Relaxed structures: amorphous C40Si38N22 at 2.234 g/cm³

A learned potential made each cell by melting and quenching, and DFT then relaxed it at 0 K.

A cell of the glass, at a fixed density (40 C, 22 N and 38 Si atoms), relaxed in r2SCAN+rVV10:
100
Lattice="11.1319 0 0 0 11.1319 0 0 0 11.1319" pbc="T T T"
Si 5.154 7.658 0.072
Si 3.043 9.413 0.071
Si 0.539 0.253 0.272
Si 10.707 6.108 0.429
Si 9.557 9.031 0.396
Si 1.375 4.167 0.537
N 1.523 9.933 0.748
N 6.77 10.654 0.722
N 10.72 7.803 0.868
Si 9.267 2.418 1.058
Si 5.892 0.968 1.168
N 4.222 9.183 1.215
N 10.499 1.075 1.387
C 10.975 4.582 1.397
C 4.782 6.662 1.647
Si 2.948 6.352 1.698
C 2.791 4.497 1.818
Si 0.837 8.635 1.757
N 9.154 9.786 1.912
C 7.519 1.927 2.035
C 9.916 3.893 2.017
Si 7.539 10.245 2.251
C 3.701 3.838 2.484
N 2.019 7.55 2.515
N 4.931 0.483 2.598
C 5.495 6.143 2.582
Si 4.775 9.857 2.64
Si 9.828 0.101 2.7
C 7.267 3.243 2.784
C 8.04 0.791 3.094
C 4.742 3.286 3.118
C 6.104 3.907 3.071
N 6.415 9.235 3.078
Si 8.794 4.149 3.314
C 0.717 9.524 3.382
C 6.136 5.397 3.49
Si 2.261 8.579 3.892
C 0.039 10.558 3.942
Si 4.865 1.601 3.997
N 3.722 9.506 3.989
Si 7.153 1.296 4.736
C 6.678 5.91 4.746
Si 6.595 8.848 4.77
N 3.79 1.013 5.301
Si 8.364 5.235 5.36
C 6.409 7.138 5.363
Si 4.107 10.425 5.408
N 5.771 10.181 5.572
C 2.293 7.966 5.662
C 7.979 9.646 5.738
C 7.792 2.712 5.843
Si 0.397 10.483 5.809
C 7.015 10.902 5.895
N 2.842 6.893 6.079
Si 9.643 9.27 6.427
C 1.763 9.243 6.521
C 7.882 3.704 6.631
C 0.975 0.948 6.667
Si 2.856 0.933 6.851
C 3.06 10.095 6.9
Si 9.512 6.908 7.057
Si 6.293 7.196 7.239
C 0.337 1.897 7.356
Si 7.665 10.292 7.568
Si 3.302 6.273 7.659
N 5.002 6.062 7.755
C 0.032 6.734 7.876
Si 1.174 8.086 7.969
C 9.41 10.247 8.03
C 11.079 2.858 8.09
N 2.42 4.821 8.145
C 7.942 6.537 8.099
C 5.619 8.786 8.096
N 3.413 1.786 8.313
Si 7.713 4.582 8.312
Si 3.829 9.259 8.389
Si 0.846 5.357 8.828
C 2.803 7.754 8.814
C 6.506 9.635 8.765
C 10.81 3.879 8.908
Si 3.074 3.424 9.006
Si 5.651 5.234 9.141
C 9.96 10.361 9.202
N 4.557 4.015 9.698
N 3.567 10.292 9.78
Si 3.482 0.877 9.879
Si 9.294 4.061 10.032
Si 7.938 6.82 10.018
N 6.231 6.4 10.309
C 3.108 7.611 10.323
C 10.408 10.366 10.428
C 1.928 2.795 10.503
C 1.841 1.427 10.641
C 1.311 5.774 10.613
N 9.25 5.778 10.618
Si 6.642 9.4 10.649
N 8.152 8.408 10.736
Si 5.527 3.113 10.824
N 4.851 1.509 10.923
C 2.397 6.615 11.043

A cell of the glass, at a fixed density (40 C, 22 N and 38 Si atoms), relaxed in r2SCAN+rVV10:
100
Lattice="11.1319 0 0 0 11.1319 0 0 0 11.1319" pbc="T T T"
Si 10.357 8.785 0.319
C 7.334 5.079 0.351
C 0.658 7.687 0.415
C 0.819 1.66 0.788
N 10.37 4.104 0.772
Si 0.732 5.064 0.781
C 7.025 6.269 0.811
Si 5.105 8.226 0.884
N 2.402 10.249 0.873
C 3.459 7.368 0.983
Si 2.468 2.851 1.121
Si 8 8.81 1.108
Si 3.927 11.119 1.124
C 7.295 10.569 1.173
C 6.74 7.473 1.278
Si 2.067 8.519 1.38
Si 8.488 0.87 1.547
C 0.479 6.694 1.612
N 2.121 4.449 1.711
Si 8.871 4.561 1.662
C 0.031 1.056 1.756
C 5.052 9.897 1.854
C 3.693 1.693 2.029
C 9.563 8.533 2.171
C 6.198 10.633 2.19
C 10.27 0.324 2.335
Si 2.949 6.013 2.309
Si 9.971 6.586 2.61
C 1.508 7.236 2.715
C 7.752 1.997 2.847
C 4.643 1.912 2.91
C 8.414 3.209 3.134
Si 10.422 9.788 3.188
Si 6.259 0.988 3.408
C 10.746 5.963 4.216
Si 1.076 7.036 4.483
Si 4.006 5.855 4.687
Si 8.971 3.771 4.95
C 10.673 4.761 4.925
C 11.02 9.615 4.935
C 6.366 0.318 5.125
C 5.702 6.417 5.446
N 2.459 6.472 5.364
C 0.307 8.41 5.47
C 0.648 4.236 5.732
N 3.876 4.47 5.721
Si 7.109 5.019 6.124
Si 2.268 4.938 6.246
C 5.576 7.533 6.162
Si 10.856 10.995 6.301
C 6.763 11.055 6.259
C 9.482 1.041 6.371
C 9.573 2.532 6.357
N 1.053 1.005 6.586
Si 0.324 2.703 6.618
N 6.104 3.613 6.897
C 5.36 8.401 7.139
Si 4.621 4.547 7.347
Si 10.923 8.003 7.353
Si 8.324 0.278 7.465
N 9.876 6.756 7.545
Si 5.69 10.209 7.65
C 10.407 9.785 7.712
C 4.902 0.842 7.946
N 2.926 4.622 7.942
Si 8.375 6.142 7.866
Si 1.893 1.184 8.112
Si 6.243 2.321 8.054
N 8.966 9.94 8.099
Si 9.082 3.058 8.213
C 3.744 1.498 8.254
C 0.864 2.825 8.477
C 7.903 1.67 8.632
N 5.519 5.56 8.582
Si 5.667 7.287 8.688
N 7.415 7.386 8.743
N 1.019 8.111 8.716
N 8.255 4.542 8.761
C 10.718 2.771 9.148
Si 0.499 9.773 9.081
Si 8.036 8.937 9.164
N 6.585 10.031 9.192
Si 2.088 4.031 9.337
N 1.648 11.093 9.283
N 5.759 3.096 9.568
Si 6.691 4.593 9.631
Si 4.371 2.159 9.955
Si 1.609 7.056 10.006
C 7.875 1.303 10.087
N 1.313 5.314 10.24
C 4.701 7.8 10.18
Si 6.503 0.035 10.572
N 3.004 3.024 10.581
C 3.463 7.344 10.575
N 8.806 8.696 10.707
N 11.037 10.15 10.699
N 4.864 0.694 10.881
Si 10.391 2.654 10.936
C 8.817 1.655 11.044
Si 1.273 11.121 10.997

A cell of the glass, at a fixed density (40 C, 22 N and 38 Si atoms), relaxed in r2SCAN+rVV10:
100
Lattice="11.1319 0 0 0 11.1319 0 0 0 11.1319" pbc="T T T"
Si 11.077 2.632 0.062
N 0.103 0.914 0.218
C 5.928 3.393 0.215
C 6.98 3.913 0.55
Si 1.595 7.104 0.474
Si 2.576 10.314 0.493
Si 4.55 2.305 0.617
Si 3.961 8.111 0.602
Si 8.724 4.251 0.818
C 10.928 7.022 0.926
C 4.308 9.808 1.083
C 9.884 9.781 1.231
C 4.859 10.895 1.445
N 0.624 3.276 1.503
Si 2.036 4.283 1.523
Si 11.063 0.043 1.695
C 5.22 0.987 1.772
N 3.638 3.374 1.802
N 1.543 10.366 1.917
C 2.655 7.492 1.97
Si 10.456 8.314 2.091
N 9.12 3.629 2.444
Si 10.735 2.92 2.874
N 10.515 1.091 3.031
Si 1.885 8.972 2.952
C 2.099 5.271 3.142
C 2.792 6.504 3.118
N 6.209 3.057 3.346
Si 4.577 3.478 3.258
Si 6.134 1.229 3.36
N 7.826 1.18 3.37
N 0.263 8.568 3.541
Si 7.976 2.955 3.632
Si 9.181 0.418 4.085
C 1.648 4.499 4.33
N 2.908 9.039 4.341
N 9.185 9.846 4.318
C 0.539 3.63 4.356
C 5.484 7.688 4.42
Si 3.636 7.401 4.552
C 6.652 8.049 4.602
N 5.343 0.595 4.765
N 4.02 3.326 4.854
Si 10.642 9.117 5.05
Si 8.048 9.004 5.364
N 2.707 0.854 5.515
C 0.109 2.826 5.49
Si 4.234 1.718 5.554
Si 2.667 10.194 5.634
N 9.124 0.88 5.77
Si 2.898 4.397 5.764
Si 9.458 2.565 5.927
N 9.462 8.111 6.009
C 3.468 6.26 6.07
Si 1.391 1.765 6.329
C 0.898 9.904 6.283
Si 5.455 10.828 6.327
C 7.119 10.009 6.637
N 4.061 9.798 6.654
C 0.68 0.134 7.103
Si 8.113 0.562 7.232
C 5.153 1.482 7.235
C 2.462 3.142 7.227
C 3.746 6.797 7.299
C 6.612 1.777 7.391
Si 9.719 7.39 7.528
N 10.416 5.87 7.597
C 8.825 2.591 7.76
C 7.36 2.843 7.877
Si 4.013 8.587 7.924
C 10.819 4.843 8.198
Si 0.983 9.211 8.166
Si 7.083 9.218 8.343
Si 3.992 2.585 8.363
C 0.576 10.958 8.428
Si 1.451 3.931 8.593
C 4.825 4.214 8.574
Si 6.558 4.315 8.621
N 10.728 8.289 8.591
N 8.266 7.723 8.768
N 5.544 8.58 8.837
Si 3.902 5.771 8.867
Si 9.95 3.299 9.042
C 8.084 10.712 8.981
C 2.555 8.747 9.059
C 0.533 2.637 9.457
C 2.384 5.07 9.744
Si 7.508 6.28 9.733
Si 0.945 0.905 9.792
Si 9.659 8.266 9.909
Si 5.367 7.23 10.038
C 8.754 10.481 10.089
C 3.593 1.701 10.225
C 2.675 0.693 10.46
C 2.447 8.615 10.561
N 9.544 3.304 10.776
C 9.389 9.754 11.011
C 2.122 5.351 11.08
C 8.809 5.956 11.112
C 9.831 6.859 11.102

A cell of the glass, at a fixed density (40 C, 22 N and 38 Si atoms), relaxed in r2SCAN+rVV10:
100
Lattice="11.1319 0 0 0 11.1319 0 0 0 11.1319" pbc="T T T"
N 6.091 6.309 0.031
N 3.098 5.981 0.221
C 5.914 9.33 0.431
C 2.077 3.361 0.594
Si 1.561 5.157 0.564
C 5.818 3.57 0.666
N 1.759 8.803 0.795
Si 7.429 10.368 0.792
Si 4.681 5.877 0.968
C 7.433 1.048 1.138
Si 6.459 7.657 1.07
C 3.142 0.294 1.222
Si 3.245 9.526 1.336
C 4.826 4.002 1.353
N 8.215 7.731 1.389
Si 0.442 7.891 1.49
Si 3.298 3.032 1.932
C 0.903 6.126 2.004
C 3.375 1.181 2.245
N 5.279 6.995 2.202
N 8.154 10.078 2.429
C 7.822 1.321 2.5
N 10.651 8.71 2.669
Si 8.9 8.529 2.838
C 4.034 8.938 2.907
C 8.3 0.123 3.101
Si 8.242 3.022 3.312
C 1.152 5.649 3.258
C 4.819 7.824 3.285
N 3.554 0.874 3.623
Si 2.069 3.997 3.67
N 1.774 10.332 3.656
C 0.963 2.461 3.836
Si 0.367 9.383 4.01
Si 3.514 10.241 4.017
Si 1.859 0.867 4.249
C 10.852 2.408 4.194
C 9.607 2.14 4.594
C 5.27 7.63 4.619
C 8.643 8.206 4.617
Si 9.27 0.346 4.692
N 10.732 10.66 4.888
Si 0.899 6.314 5.014
C 0.862 8.159 5.338
C 8.571 6.926 5.546
Si 6.616 6.87 5.687
Si 7.853 9.412 5.676
N 4.081 10.238 5.671
Si 2.679 4.901 5.781
Si 9.839 5.449 5.768
Si 8.745 3.221 5.896
N 1.839 0.692 5.974
Si 4.888 8.751 6.09
N 8.401 10.972 6.128
C 1.182 8.9 6.444
Si 0.545 10.707 6.356
C 6.633 8.678 6.703
Si 3.293 0.242 6.801
C 1.694 3.813 6.911
C 6.066 5.825 7.115
C 8.953 7.067 7.096
C 4.194 1.819 7.22
N 8.77 2.255 7.38
Si 4.511 4.868 7.407
N 3.963 8.061 7.363
C 4.459 3.003 7.456
C 9.815 6.081 7.533
Si 9.073 0.503 7.643
N 10.784 0.012 7.779
N 1.176 3.29 7.824
Si 2.422 8.671 7.816
Si 7.641 8.005 8.113
C 2.663 10.459 8.328
C 6.462 6.56 8.402
N 3.83 5.765 8.75
Si 4.771 7.324 8.728
Si 8.538 2.922 8.979
Si 0.882 10.834 9.13
Si 10.145 5.457 9.311
N 1.952 7.8 9.256
C 8.299 0.173 9.36
N 10.049 3.679 9.392
Si 0.636 3.491 9.523
C 3.48 10.642 9.611
Si 2.474 6.2 9.684
C 8.236 8.788 9.699
C 7.147 3.892 9.762
C 8.021 1.414 9.912
C 0.851 5.288 9.942
Si 7.091 5.686 9.897
C 8.195 10.099 10.124
N 8.803 6.093 10.228
Si 0.956 8.766 10.331
Si 4.643 9.32 10.254
Si 2.531 0.755 10.648
C 1.844 2.548 10.646
C 6.826 3.176 10.937
Si 9.039 7.637 10.942
C 7.404 1.843 11.128
N 10.719 7.956 11.102

A cell of the glass, at a fixed density (40 C, 22 N and 38 Si atoms), relaxed in r2SCAN+rVV10:
100
Lattice="11.1319 0 0 0 11.1319 0 0 0 11.1319" pbc="T T T"
Si 9.247 1.725 0.089
Si 3.029 1.842 0.172
Si 0.58 11.121 0.202
Si 4.502 6.069 0.338
N 1.365 1.531 0.475
C 3.952 4.25 0.576
Si 2.578 8.878 1.032
C 9.127 3.22 1.218
C 10.265 0.532 1.251
Si 7.487 4.017 1.312
N 1.332 9.933 1.3
C 6.455 8.828 1.551
C 4.079 1.689 1.759
Si 0.283 2.063 1.755
C 10.342 3.565 1.888
C 4.268 6.766 2.07
Si 4.553 3.438 2.24
C 9.903 10.48 2.226
C 3.403 7.955 2.33
C 8.78 9.767 2.312
C 7.603 9.153 2.445
C 4.183 0.591 2.453
N 6.206 3.9 2.477
Si 5.006 8.983 2.707
C 10.583 4.565 2.85
Si 0.53 10.169 2.823
C 4.127 10.602 3.149
C 1.298 1.801 3.306
C 4.97 6.396 3.297
N 7.817 6.212 3.432
N 1.348 0.497 3.518
N 3.513 3.852 3.614
Si 9.178 5.191 3.85
Si 6.62 4.935 3.928
Si 7.381 7.828 3.91
C 5.476 7.699 3.996
N 1.432 9.307 4.038
N 1.977 6.226 4.107
Si 2.385 7.884 4.081
Si 0.553 5.168 4.261
Si 3.603 5.451 4.292
Si 2.619 10.671 4.324
N 8.113 3.954 4.438
Si 2.316 2.904 4.499
N 10.277 5.893 5.014
N 1.28 3.985 5.365
C 5.775 4.831 5.613
Si 4.85 7.573 5.696
N 3.198 8.246 5.652
C 3.177 0.513 5.792
C 3.066 1.877 5.834
C 4.564 5.709 5.922
Si 7.991 3.235 6.001
Si 7.741 8.038 6.341
C 6.181 3.697 6.356
Si 9.836 5.54 6.627
N 6.002 8.254 6.751
N 9.363 3.909 6.881
Si 1.233 4.047 7.186
C 8.338 6.489 7.17
C 8.097 1.745 7.264
C 5.497 2.903 7.328
Si 2.467 8.329 7.275
Si 3.845 11.102 7.399
Si 3.7 2.762 7.509
C 8.177 9.434 7.541
C 0.274 5.585 7.597
Si 3.988 5.617 7.701
N 5.562 10.982 7.652
N 2.88 4.266 7.771
C 0.483 6.841 7.806
C 0.693 8.141 7.841
Si 9.504 0.722 7.947
Si 6.41 1.409 7.938
Si 6.33 9.46 7.939
N 2.978 9.773 8.009
C 9.337 10.062 8.026
Si 0.526 1.864 8.189
N 3.312 7.146 8.244
C 7.694 6.064 8.306
Si 9.009 3.072 8.371
C 3.327 1.305 8.582
Si 6.029 6.449 8.949
Si 10.775 9.25 8.918
C 10.091 1.903 9.377
N 5.728 8.332 9.449
Si 8.193 4.817 9.566
Si 2.473 10.261 9.564
C 6.783 1.302 9.747
Si 3.969 7.705 9.77
N 0.732 10.362 9.776
C 3.282 0.762 9.867
C 9.639 8.418 10.127
C 8.521 8.211 10.601
N 3.021 8.914 10.557
C 7.574 1.247 10.689
C 6.26 6.159 10.83
N 3.297 3.522 10.887
C 7.227 5.059 11.039
Si 6.745 8.015 11.053

A cell of the glass, at a fixed density (40 C, 22 N and 38 Si atoms), relaxed in r2SCAN+rVV10:
100
Lattice="11.1319 0 0 0 11.1319 0 0 0 11.1319" pbc="T T T"
N 4.826 5.738 0.037
C 0.936 5.378 0.067
C 0.853 6.862 0.139
Si 2.244 2.195 0.165
Si 6.273 4.698 0.162
C 7.97 5.462 0.308
C 5.335 1.021 0.386
N 9.98 2.749 0.362
N 9.429 0.34 0.697
Si 9.666 9.784 0.69
N 1.095 1.147 0.921
N 2.803 3.576 1.045
N 0.225 9.51 1.058
Si 1.575 10.628 1.171
Si 4.055 4.852 1.325
Si 10.608 1.451 1.394
C 8.444 5.799 1.481
C 5.651 1.204 1.651
Si 1.635 4.686 1.737
Si 0.319 7.894 1.702
N 5.581 4.184 1.759
C 8.956 8.77 2.172
N 2.955 5.735 2.323
C 9.635 7.569 2.254
C 8.951 6.281 2.601
C 7.901 9.245 2.829
N 2.091 10.669 2.811
C 6.058 1.522 2.858
N 1.346 7.916 3.106
C 10.702 1.132 3.245
Si 5.822 3.385 3.297
C 7.082 9.789 3.633
Si 2.468 6.701 3.686
C 9.563 1.263 3.877
Si 1.3 0.638 4.032
Si 0.938 4.097 3.993
Si 2.069 9.361 3.973
Si 6.906 0.443 4.11
N 7.166 4.171 4.186
Si 8.106 5.8 4.314
C 8.404 1.47 4.44
C 3.562 8.117 4.352
C 1.797 2.435 4.621
C 4.767 8.196 4.701
Si 3.679 3.015 4.968
N 7.392 7.128 4.992
Si 6.551 8.548 5.043
C 2.024 5.46 5.061
Si 10.032 4.481 5.179
Si 8.144 3.157 5.267
C 1.651 10.481 5.326
C 3.233 4.699 5.461
C 6.309 0.167 5.857
Si 0.871 2.498 6.336
C 6.377 10.024 6.368
C 10.542 1.389 6.724
C 4.346 2.473 6.808
C 11.094 4.267 6.822
Si 1.167 5.758 6.835
Si 6.09 1.636 7.056
C 7.556 2.894 7.135
Si 3.835 4.494 7.131
Si 1.429 10.727 7.109
C 10.734 0.117 7.174
N 0.451 7.17 7.317
C 2.063 1.514 7.697
N 5.341 5.071 7.651
C 3.597 1.605 7.782
Si 9.299 2.289 7.782
C 10.255 3.979 7.995
N 2.47 5.261 8.001
Si 6.725 4.205 8.317
N 1.88 9.532 8.338
Si 6.35 9.97 8.293
Si 9.534 10.594 8.447
Si 0.607 8.298 8.493
Si 5.7 6.477 8.647
C 5.809 0.734 8.693
C 4.269 0.9 8.801
C 1.506 2.147 8.81
N 7.312 5.799 8.784
N 8.004 9.716 8.8
C 5.394 8.359 8.882
N 10.375 9.185 9.049
N 9.254 1.124 9.091
C 9.899 4.708 9.158
Si 2.434 5.93 9.595
C 4.305 8.047 9.684
C 1.145 2.815 9.827
Si 8.714 6.034 9.757
Si 8.934 8.57 9.838
N 6.35 3.485 9.936
Si 2.648 9.049 9.86
C 4.284 6.433 9.967
C 1.482 7.503 10.121
Si 6.513 1.722 10.23
Si 10.87 3.925 10.513
Si 3.739 0.618 10.605
Si 8.826 1.534 10.719
N 2.777 10.309 11.052
